Relaxed crystal structures

Rb2GeF6 (P-3m1), relaxed in PBE:
{"group": "P-3m1", "cell": {"a": 5.972, "c": 4.993}, "sites": [["Rb", "2d", "1/3", "2/3", 0.2945], ["Ge", "1a", 0, 0, 0], ["F", "6i", 0.1468, 0.8532, 0.7927]]}

RbWF7 (R3), relaxed in PBE:
{"group": "R3", "cell": {"a": 7.793, "c": 8.892}, "sites": [["Rb", "3a", 0, 0, 0.548], ["W", "3a", 0, 0, 0.0068], ["F", "3a", 0, 0, 0.2211], ["F", "9b", 0.1821, 0.2658, 0.0584], ["F", "9b", 0.857, 0.7915, 0.8621]]}

RbWF7 (R3m), relaxed in PBE:
{"group": "R3m", "cell": {"a": 7.487, "c": 17.149}, "sites": [["Rb", "3a", 0, 0, 0.7554], ["W", "3a", 0, 0, -0.0199], ["F", "3a", 0, 0, 0.0903], ["F", "9b", 0.8569, 0.1431, 0.0075], ["F", "9b", 0.1108, 0.8892, 0.9064]]}

RbWF7 (P63mc), relaxed in PBE:
{"group": "P6_3mc", "cell": {"a": 8.172, "c": 8.702}, "sites": [["Rb", "2b", "1/3", "2/3", 0.6504], ["W", "2b", "1/3", "2/3", 0.1014], ["F", "2b", "1/3", "2/3", 0.3219], ["F", "6c", 0.4635, 0.5365, 0.1566], ["F", "6c", 0.232, 0.768, 0.9562]]}

RbVF6 (R-3m), relaxed in PBE:
{"group": "R-3m", "cell": {"a": 7.823, "c": 7.8}, "sites": [["Rb", "3a", 0, 0, 0], ["V", "3b", 0, 0, 0.5], ["F", "18h", 0.1079, 0.8921, 0.6346]]}

RbNbF6 (Cmcm), relaxed in PBE:
{"group": "Cmcm", "cell": {"a": 7.338, "b": 14.121, "c": 9.525}, "sites": [["Rb", "4c", 0, 0.8555, 0.25], ["Nb", "4c", 0, 0.1424, 0.25], ["F", "8g", 0.1786, 0.0436, 0.25], ["F", "8g", 0.1888, 0.2366, 0.25], ["F", "8f", 0, 0.1446, 0.0484]]}

RbTeF7 (R3m), relaxed in PBE:
{"group": "R3m", "cell": {"a": 6.892, "c": 18.765}, "sites": [["Rb", "3a", 0, 0, 0.7682], ["Te", "3a", 0, 0, -0.0262], ["F", "3a", 0, 0, 0.0778], ["F", "9b", 0.8438, 0.1562, 0.0016], ["F", "9b", 0.1225, 0.8775, 0.9073]]}
